Relaxed surfaces of Fe2Ni3 (C2/m)

Miller indices refer to the conventional cell with roughly a = 8.0 Å, b = 3.5 Å, c = 5.6 Å, beta = 134.9°. A slab's termination, or an adsorbate's site, needn't be the most stable one. Unless it was free, the lattice is the bulk crystal's, which may come from another functional.

A (11-2) slab (8 Fe and 12 Ni atoms, net moment 30.8 μB), relaxed in RPBE:
20
Lattice="4.3961 0 0 2.1521 6.3665 0 0 0 20.3906" pbc="T T F"
Ni 0.015 0.013 7.127
Fe 2.17 1.307 7.063
Ni 2.196 3.824 7.149
Fe 4.396 5.052 7.064
Ni 4.379 2.549 7.154
Ni 2.909 0.02 9.142
Fe 2.934 2.522 9.145
Ni 5.084 3.851 9.143
Fe 2.844 5.144 9.141
Ni 0.735 1.3 9.177
Fe 1.493 0.023 11.249
Ni 3.649 1.317 11.248
Fe 1.402 2.646 11.246
Ni 3.601 3.868 11.213
Ni 5.824 5.148 11.249
Ni 2.14 1.343 13.242
Ni 4.353 2.619 13.236
Fe 4.336 0.116 13.326
Fe 2.166 3.861 13.327
Ni 4.321 5.155 13.264

A (11-2) slab with O added as an adsorbate (16 Fe, 24 Ni and 1 O atoms, net moment 61.4 μB), relaxed in RPBE with the first 20 atoms held:
41
Lattice="-2.244 6.3665 0 -8.7923 0 0 0 0 20.3906" pbc="T T F"
Fe -6.622 1.307 5.813
Fe -2.226 1.307 5.813
Fe -8.792 5.052 5.814
Fe -4.396 5.052 5.814
Ni -8.777 0.013 5.877
Ni -4.381 0.013 5.877
Ni -8.809 2.549 5.904
Ni -4.413 2.549 5.904
Ni -6.596 3.824 5.899
Ni -2.2 3.824 5.899
Ni -5.884 0.02 7.892
Ni -1.487 0.02 7.892
Ni -8.057 1.3 7.927
Ni -3.661 1.3 7.927
Fe -5.858 2.522 7.895
Fe -1.462 2.522 7.895
Ni -8.105 3.851 7.893
Ni -3.709 3.851 7.893
Fe -10.345 5.144 7.891
Fe -5.949 5.144 7.891
Ni -5.191 3.865 9.949
Fe -7.315 0.04 10.001
Fe -2.916 0.04 9.986
Ni -5.155 1.298 9.99
Ni -0.733 1.315 9.998
Fe -7.388 2.643 10.021
Fe -2.995 2.658 10
Ni -9.593 3.872 9.968
Ni -2.983 5.144 9.979
Ni -7.391 5.152 9.976
Ni -1.53 0.019 11.977
Ni -3.665 1.325 11.99
Fe -1.491 2.526 12.007
Fe -5.852 2.584 12
Ni -8.105 3.838 11.982
Ni -3.728 3.858 11.994
Fe -5.939 5.17 12.016
Ni -5.851 0.025 12.076
Ni -8.103 1.341 12.121
Fe -10.373 5.125 12.124
O -7.339 0.008 13.231

A (11-2) slab with O added as an adsorbate (16 Fe, 24 Ni and 1 O atoms, net moment 61.3 μB), relaxed in RPBE with the first 20 atoms held:
41
Lattice="-2.244 6.3665 0 -8.7923 0 0 0 0 20.3906" pbc="T T F"
Fe -6.622 1.307 5.813
Fe -2.226 1.307 5.813
Fe -8.792 5.052 5.814
Fe -4.396 5.052 5.814
Ni -8.777 0.013 5.877
Ni -4.381 0.013 5.877
Ni -8.809 2.549 5.904
Ni -4.413 2.549 5.904
Ni -6.596 3.824 5.899
Ni -2.2 3.824 5.899
Ni -5.884 0.02 7.892
Ni -1.487 0.02 7.892
Ni -8.057 1.3 7.927
Ni -3.661 1.3 7.927
Fe -5.858 2.522 7.895
Fe -1.462 2.522 7.895
Ni -8.105 3.851 7.893
Ni -3.709 3.851 7.893
Fe -10.345 5.144 7.891
Fe -5.949 5.144 7.891
Ni -5.191 3.857 9.946
Fe -7.316 0.048 9.981
Fe -2.918 0.047 10.002
Ni -5.125 1.312 9.999
Ni -0.768 1.322 9.997
Fe -7.385 2.667 10.001
Fe -2.983 2.662 10.025
Ni -9.604 3.861 9.972
Ni -7.396 5.143 9.957
Ni -3.003 5.164 9.989
Ni -5.886 0.016 11.979
Ni -8.024 1.327 11.983
Fe -5.88 2.515 12.019
Ni -8.121 3.874 11.997
Ni -3.748 3.888 11.988
Fe -5.965 5.112 12.001
Fe -10.328 5.163 12.011
Ni -1.471 0.007 12.096
Ni -3.709 1.317 12.1
Fe -1.424 2.561 12.133
O -2.215 1.318 13.248

A (11-2) slab with O added as an adsorbate (16 Fe, 24 Ni and 1 O atoms, net moment 61.5 μB), relaxed in RPBE with the first 20 atoms held:
41
Lattice="-2.244 6.3665 0 -8.7923 0 0 0 0 20.3906" pbc="T T F"
Fe -6.622 1.307 5.813
Fe -2.226 1.307 5.813
Fe -8.792 5.052 5.814
Fe -4.396 5.052 5.814
Ni -8.777 0.013 5.877
Ni -4.381 0.013 5.877
Ni -8.809 2.549 5.904
Ni -4.413 2.549 5.904
Ni -6.596 3.824 5.899
Ni -2.2 3.824 5.899
Ni -5.884 0.02 7.892
Ni -1.487 0.02 7.892
Ni -8.057 1.3 7.927
Ni -3.661 1.3 7.927
Fe -5.858 2.522 7.895
Fe -1.462 2.522 7.895
Ni -8.105 3.851 7.893
Ni -3.709 3.851 7.893
Fe -10.345 5.144 7.891
Fe -5.949 5.144 7.891
Fe -7.31 0.037 10.011
Fe -2.939 0.053 10.004
Ni -5.168 1.325 9.993
Ni -0.755 1.308 9.973
Fe -3.008 2.65 10.021
Fe -7.39 2.661 9.99
Ni -9.598 3.855 9.953
Ni -5.21 3.852 9.969
Ni -3.005 5.138 9.96
Ni -7.403 5.156 9.993
Ni -1.479 0.026 11.972
Ni -8.096 1.319 11.981
Fe -1.475 2.518 12.018
Ni -8.118 3.848 11.983
Ni -3.691 3.89 11.996
Fe -10.331 5.149 12.017
Fe -5.899 5.086 12.003
Ni -3.616 1.296 12.131
Fe -5.902 2.535 12.148
Ni -8.119 6.328 12.121
O -5.142 1.284 13.261

A (11-2) slab with H added as an adsorbate (16 Fe, 1 H and 24 Ni atoms, net moment 61.2 μB), relaxed in RPBE with the first 20 atoms held:
41
Lattice="-2.244 6.3665 0 -8.7923 0 0 0 0 20.3906" pbc="T T F"
Fe -6.622 1.307 5.813
Fe -2.226 1.307 5.813
Fe -8.792 5.052 5.814
Fe -4.396 5.052 5.814
Ni -8.777 0.013 5.877
Ni -4.381 0.013 5.877
Ni -8.809 2.549 5.904
Ni -4.413 2.549 5.904
Ni -6.596 3.824 5.899
Ni -2.2 3.824 5.899
Ni -5.884 0.02 7.892
Ni -1.487 0.02 7.892
Ni -8.057 1.3 7.927
Ni -3.661 1.3 7.927
Fe -5.858 2.522 7.895
Fe -1.462 2.522 7.895
Ni -8.105 3.851 7.893
Ni -3.709 3.851 7.893
Fe -10.345 5.144 7.891
Fe -5.949 5.144 7.891
Fe -7.317 0.036 10.004
Fe -2.922 0.041 9.997
Ni -5.152 1.31 9.975
Ni -0.754 1.31 9.985
Fe -7.386 2.66 10.007
Fe -2.996 2.652 10.016
Ni -9.592 3.859 9.959
Ni -5.2 3.86 9.966
Ni -7.398 5.15 9.978
Ni -2.998 5.139 9.969
Ni -5.879 0.038 12.036
Ni -1.485 0.035 11.984
Ni -8.081 1.326 12
Ni -3.671 1.324 12.05
Fe -1.487 2.527 12.033
Ni -8.122 3.867 11.998
Ni -3.714 3.886 12.005
Fe -10.327 5.169 12.032
Fe -5.931 5.152 12.029
Fe -5.876 2.525 12.056
H -5.072 1.162 13.032

A (11-2) slab with N added as an adsorbate (16 Fe, 1 N and 24 Ni atoms, net moment 59.5 μB), relaxed in RPBE with the first 20 atoms held:
41
Lattice="-2.244 6.3665 0 -8.7923 0 0 0 0 20.3906" pbc="T T F"
Fe -6.622 1.307 5.813
Fe -2.226 1.307 5.813
Fe -8.792 5.052 5.814
Fe -4.396 5.052 5.814
Ni -8.777 0.013 5.877
Ni -4.381 0.013 5.877
Ni -8.809 2.549 5.904
Ni -4.413 2.549 5.904
Ni -6.596 3.824 5.899
Ni -2.2 3.824 5.899
Ni -5.884 0.02 7.892
Ni -1.487 0.02 7.892
Ni -8.057 1.3 7.927
Ni -3.661 1.3 7.927
Fe -5.858 2.522 7.895
Fe -1.462 2.522 7.895
Ni -8.105 3.851 7.893
Ni -3.709 3.851 7.893
Fe -10.345 5.144 7.891
Fe -5.949 5.144 7.891
Ni -9.586 3.859 9.949
Ni -5.201 3.875 9.948
Fe -7.319 0.051 9.988
Fe -2.922 0.056 9.99
Ni -5.161 1.327 9.985
Ni -0.726 1.316 9.996
Fe -7.373 2.675 10.031
Fe -2.985 2.667 10.01
Ni -3.002 5.143 9.96
Ni -7.403 5.167 9.989
Ni -1.5 0.011 11.985
Ni -3.655 1.32 12.002
Fe -1.51 2.505 12.008
Ni -8.157 3.882 12.008
Ni -3.75 3.864 11.997
Fe -10.375 5.103 11.991
Fe -5.941 5.143 12.006
Ni -5.891 0.006 12.126
Ni -8.109 1.299 12.133
Fe -5.861 2.555 12.093
N -6.596 1.345 13.112

A (11-2) slab with N added as an adsorbate (16 Fe, 1 N and 24 Ni atoms, net moment 59.2 μB), relaxed in RPBE with the first 20 atoms held:
41
Lattice="-2.244 6.3665 0 -8.7923 0 0 0 0 20.3906" pbc="T T F"
Fe -6.622 1.307 5.813
Fe -2.226 1.307 5.813
Fe -8.792 5.052 5.814
Fe -4.396 5.052 5.814
Ni -8.777 0.013 5.877
Ni -4.381 0.013 5.877
Ni -8.809 2.549 5.904
Ni -4.413 2.549 5.904
Ni -6.596 3.824 5.899
Ni -2.2 3.824 5.899
Ni -5.884 0.02 7.892
Ni -1.487 0.02 7.892
Ni -8.057 1.3 7.927
Ni -3.661 1.3 7.927
Fe -5.858 2.522 7.895
Fe -1.462 2.522 7.895
Ni -8.105 3.851 7.893
Ni -3.709 3.851 7.893
Fe -10.345 5.144 7.891
Fe -5.949 5.144 7.891
Ni -5.197 3.862 9.95
Fe -2.916 0.045 10.01
Fe -7.338 0.056 10
Ni -5.149 1.313 9.976
Ni -0.767 1.326 9.955
Fe -2.988 2.649 10.011
Fe -7.394 2.653 10.023
Ni -9.592 3.856 9.962
Ni -7.401 5.145 9.965
Ni -3.003 5.153 9.989
Ni -5.898 0.045 11.972
Ni -3.713 1.331 12.001
Fe -5.881 2.543 12.014
Ni -8.092 3.904 11.998
Ni -3.743 3.865 11.996
Fe -10.298 5.1 11.998
Fe -5.952 5.172 12.014
Ni -8.055 1.325 12.136
Fe -1.539 2.614 12.087
Ni -3.73 6.345 12.12
N -0.824 1.365 13.041

A (11-2) slab (10 Fe and 15 Ni atoms, net moment 38.2 μB), relaxed in RPBE:
25
Lattice="4.3961 0 0 2.1521 6.3665 0 0 0 22.4678" pbc="T T F"
Ni 0.022 0.012 7.124
Fe 2.174 1.305 7.062
Fe 4.4 5.048 7.064
Ni 4.383 2.547 7.156
Ni 2.2 3.822 7.15
Ni 2.912 0.019 9.139
Ni 5.088 3.85 9.149
Fe 2.851 5.142 9.141
Ni 0.74 1.298 9.179
Fe 2.941 2.527 9.152
Fe 1.492 0.024 11.233
Ni 3.639 1.323 11.234
Fe 1.389 2.622 11.235
Ni 3.61 3.868 11.226
Ni 5.82 5.145 11.241
Fe 4.336 0.119 13.316
Ni 2.141 1.348 13.289
Ni 4.366 2.627 13.329
Fe 2.183 3.871 13.327
Ni 4.341 5.163 13.319
Ni 2.894 0.099 15.312
Ni 2.86 2.634 15.344
Ni 2.834 5.191 15.317
Fe 0.708 1.341 15.405
Fe 5.03 3.965 15.404

A (11-2) slab with H added as an adsorbate (20 Fe, 1 H and 30 Ni atoms, net moment 76.1 μB), relaxed in RPBE with the first 30 atoms held:
51
Lattice="-2.244 6.3665 0 -8.7923 0 0 0 0 22.4678" pbc="T T F"
Fe -6.618 1.305 5.812
Fe -2.222 1.305 5.812
Fe -8.789 5.048 5.814
Fe -4.392 5.048 5.814
Ni -8.771 0.012 5.874
Ni -4.375 0.012 5.874
Ni -8.805 2.547 5.906
Ni -4.409 2.547 5.906
Ni -6.593 3.822 5.9
Ni -2.196 3.822 5.9
Ni -5.881 0.019 7.889
Ni -1.484 0.019 7.889
Ni -8.052 1.298 7.929
Ni -3.656 1.298 7.929
Fe -5.851 2.527 7.902
Fe -1.455 2.527 7.902
Ni -8.1 3.85 7.899
Ni -3.704 3.85 7.899
Fe -10.337 5.142 7.891
Fe -5.941 5.142 7.891
Fe -7.3 0.024 9.983
Fe -2.904 0.024 9.983
Ni -5.153 1.323 9.984
Ni -0.757 1.323 9.984
Fe -7.403 2.622 9.985
Fe -3.007 2.622 9.985
Ni -9.579 3.868 9.976
Ni -5.183 3.868 9.976
Ni -7.368 5.145 9.991
Ni -2.972 5.145 9.991
Ni -6.652 1.34 12.046
Ni -2.251 1.339 12.038
Ni -4.444 2.62 12.046
Ni -8.847 5.158 12.046
Fe -8.837 0.135 12.079
Fe -4.449 0.126 12.087
Ni -8.844 2.631 12.057
Fe -6.618 3.891 12.077
Fe -2.22 3.886 12.084
Ni -4.447 5.157 12.057
Fe -7.326 0.004 14.131
Fe -2.939 0.005 14.105
Ni -0.777 1.347 14.076
Ni -5.162 1.366 14.083
Fe -7.381 2.631 14.113
Fe -2.984 2.649 14.113
Ni -9.572 3.885 14.116
Ni -5.18 3.881 14.063
Ni -7.368 5.169 14.129
Ni -2.984 5.172 14.078
H -8.768 5.008 15.117

A (11-2) slab with CO added as an adsorbate (1 C, 20 Fe, 30 Ni and 1 O atoms, net moment 75.2 μB), relaxed in RPBE with the first 30 atoms held:
52
Lattice="-2.244 6.3665 0 -8.7923 0 0 0 0 22.4678" pbc="T T F"
Fe -6.618 1.305 5.812
Fe -2.222 1.305 5.812
Fe -8.789 5.048 5.814
Fe -4.392 5.048 5.814
Ni -8.771 0.012 5.874
Ni -4.375 0.012 5.874
Ni -8.805 2.547 5.906
Ni -4.409 2.547 5.906
Ni -6.593 3.822 5.9
Ni -2.196 3.822 5.9
Ni -5.881 0.019 7.889
Ni -1.484 0.019 7.889
Ni -8.052 1.298 7.929
Ni -3.656 1.298 7.929
Fe -5.851 2.527 7.902
Fe -1.455 2.527 7.902
Ni -8.1 3.85 7.899
Ni -3.704 3.85 7.899
Fe -10.337 5.142 7.891
Fe -5.941 5.142 7.891
Fe -7.3 0.024 9.983
Fe -2.904 0.024 9.983
Ni -5.153 1.323 9.984
Ni -0.757 1.323 9.984
Fe -7.403 2.622 9.985
Fe -3.007 2.622 9.985
Ni -9.579 3.868 9.976
Ni -5.183 3.868 9.976
Ni -7.368 5.145 9.991
Ni -2.972 5.145 9.991
Ni -6.64 1.347 12.033
Ni -2.25 1.348 12.048
Ni -8.84 2.633 12.048
Fe -8.84 0.139 12.091
Fe -4.443 0.135 12.079
Ni -4.432 2.63 12.057
Fe -6.609 3.891 12.082
Fe -2.218 3.904 12.071
Ni -8.847 5.152 12.065
Ni -4.436 5.166 12.063
Fe -7.304 0.047 14.089
Fe -2.926 0.002 14.098
Ni -0.759 1.333 14.079
Ni -5.164 1.351 14.078
Fe -2.997 2.63 14.134
Fe -7.392 2.653 14.107
Ni -9.581 3.881 14.15
Ni -5.191 3.871 14.077
Ni -7.356 5.169 14.084
Ni -2.973 5.163 14.183
C -2.187 3.945 15.51
O -2.193 3.942 16.703

A (11-2) slab with CO added as an adsorbate (1 C, 20 Fe, 30 Ni and 1 O atoms, net moment 75.4 μB), relaxed in RPBE with the first 30 atoms held:
52
Lattice="-2.244 6.3665 0 -8.7923 0 0 0 0 22.4678" pbc="T T F"
Fe -6.618 1.305 5.812
Fe -2.222 1.305 5.812
Fe -8.789 5.048 5.814
Fe -4.392 5.048 5.814
Ni -8.771 0.012 5.874
Ni -4.375 0.012 5.874
Ni -8.805 2.547 5.906
Ni -4.409 2.547 5.906
Ni -6.593 3.822 5.9
Ni -2.196 3.822 5.9
Ni -5.881 0.019 7.889
Ni -1.484 0.019 7.889
Ni -8.052 1.298 7.929
Ni -3.656 1.298 7.929
Fe -5.851 2.527 7.902
Fe -1.455 2.527 7.902
Ni -8.1 3.85 7.899
Ni -3.704 3.85 7.899
Fe -10.337 5.142 7.891
Fe -5.941 5.142 7.891
Fe -7.3 0.024 9.983
Fe -2.904 0.024 9.983
Ni -5.153 1.323 9.984
Ni -0.757 1.323 9.984
Fe -7.403 2.622 9.985
Fe -3.007 2.622 9.985
Ni -9.579 3.868 9.976
Ni -5.183 3.868 9.976
Ni -7.368 5.145 9.991
Ni -2.972 5.145 9.991
Ni -6.646 1.335 12.039
Ni -8.844 2.619 12.028
Ni -4.443 2.619 12.049
Fe -4.45 0.128 12.078
Fe -0.053 0.133 12.091
Ni -2.246 1.34 12.05
Fe -6.621 3.882 12.063
Fe -2.219 3.887 12.072
Ni -8.853 5.139 12.065
Ni -4.45 5.162 12.057
Fe -7.311 0.004 14.09
Fe -2.923 0.013 14.108
Ni -5.168 1.36 14.077
Fe -7.351 2.663 14.093
Fe -3.024 2.671 14.106
Ni -5.175 3.893 14.061
Ni -7.344 5.187 14.081
Ni -2.965 5.194 14.075
Ni -0.777 1.397 14.162
Ni -9.555 3.878 14.189
C -9.509 2.631 15.629
O -9.492 2.626 16.812

A (11-2) slab (20 Fe and 30 Ni atoms, net moment 76.2 μB), relaxed in RPBE with the first 30 atoms held:
50
Lattice="-2.244 6.3665 0 -8.7923 0 0 0 0 22.4678" pbc="T T F"
Fe -6.618 1.305 5.812
Fe -2.222 1.305 5.812
Fe -8.789 5.048 5.814
Fe -4.392 5.048 5.814
Ni -8.771 0.012 5.874
Ni -4.375 0.012 5.874
Ni -8.805 2.547 5.906
Ni -4.409 2.547 5.906
Ni -6.593 3.822 5.9
Ni -2.196 3.822 5.9
Ni -5.881 0.019 7.889
Ni -1.484 0.019 7.889
Ni -8.052 1.298 7.929
Ni -3.656 1.298 7.929
Fe -5.851 2.527 7.902
Fe -1.455 2.527 7.902
Ni -8.1 3.85 7.899
Ni -3.704 3.85 7.899
Fe -10.337 5.142 7.891
Fe -5.941 5.142 7.891
Fe -7.3 0.024 9.983
Fe -2.904 0.024 9.983
Ni -5.153 1.323 9.984
Ni -0.757 1.323 9.984
Fe -7.403 2.622 9.985
Fe -3.007 2.622 9.985
Ni -9.579 3.868 9.976
Ni -5.183 3.868 9.976
Ni -7.368 5.145 9.991
Ni -2.972 5.145 9.991
Ni -6.649 1.337 12.045
Ni -2.253 1.338 12.046
Ni -8.84 2.622 12.048
Ni -4.443 2.622 12.049
Fe -4.449 0.131 12.078
Fe -0.053 0.131 12.08
Fe -6.619 3.882 12.076
Fe -2.222 3.883 12.078
Ni -8.848 5.157 12.06
Ni -4.452 5.158 12.06
Fe -7.314 0.01 14.114
Fe -2.915 0.012 14.116
Ni -5.165 1.352 14.085
Ni -0.769 1.352 14.085
Fe -2.99 2.65 14.123
Fe -7.387 2.65 14.12
Ni -9.573 3.882 14.068
Ni -5.177 3.884 14.069
Ni -7.356 5.172 14.079
Ni -2.96 5.171 14.081
